Relaxed structures: P63/mmc Zn(0001) on P63mc GaN(10-10)

8 cells of Zn(0001) on 3 of GaN(10-10), with [11-20] along [0001]; the film is strained by +4.9% and −1.4% in the plane and −4.0% along its normal. The learned potential PET-MAD placed the film on the substrate, for up to three pairs of terminations. DFT then relaxed up to 6 Å on each side of the interface, with the rest of the substrate held and the rest of the film rigid, and the same atoms of each slab alone.

The strained slab of P63/mmc Zn(0001) alone (Zn40), relaxed in r2SCAN+rVV10:
40
Lattice="0 5.1828 0 -9.5471 0 0 0 0 22.4" pbc="T T F"
Zn -9.317 1.025 6.643
Zn -4.543 1.025 6.643
Zn -6.93 2.321 6.643
Zn -2.156 2.321 6.643
Zn -9.317 3.616 6.643
Zn -4.543 3.616 6.643
Zn -6.93 4.912 6.643
Zn -2.156 4.912 6.643
Zn -6.164 1.021 8.966
Zn -1.39 1.021 8.966
Zn -8.55 2.317 8.966
Zn -3.777 2.317 8.966
Zn -6.164 3.613 8.966
Zn -1.39 3.613 8.966
Zn -8.55 4.908 8.966
Zn -3.777 4.908 8.966
Zn -9.312 1.02 11.199
Zn -4.538 1.02 11.199
Zn -6.925 2.316 11.199
Zn -2.151 2.316 11.199
Zn -9.312 3.611 11.199
Zn -4.538 3.611 11.199
Zn -6.925 4.907 11.199
Zn -2.151 4.907 11.199
Zn -6.164 1.021 13.435
Zn -1.39 1.021 13.435
Zn -8.551 2.317 13.435
Zn -3.777 2.317 13.435
Zn -6.164 3.612 13.435
Zn -1.39 3.612 13.435
Zn -8.551 4.908 13.435
Zn -3.777 4.908 13.435
Zn -9.316 1.025 15.757
Zn -4.543 1.025 15.757
Zn -6.929 2.321 15.757
Zn -2.156 2.321 15.757
Zn -9.316 3.616 15.757
Zn -4.543 3.616 15.757
Zn -6.929 4.912 15.757
Zn -2.156 4.912 15.757
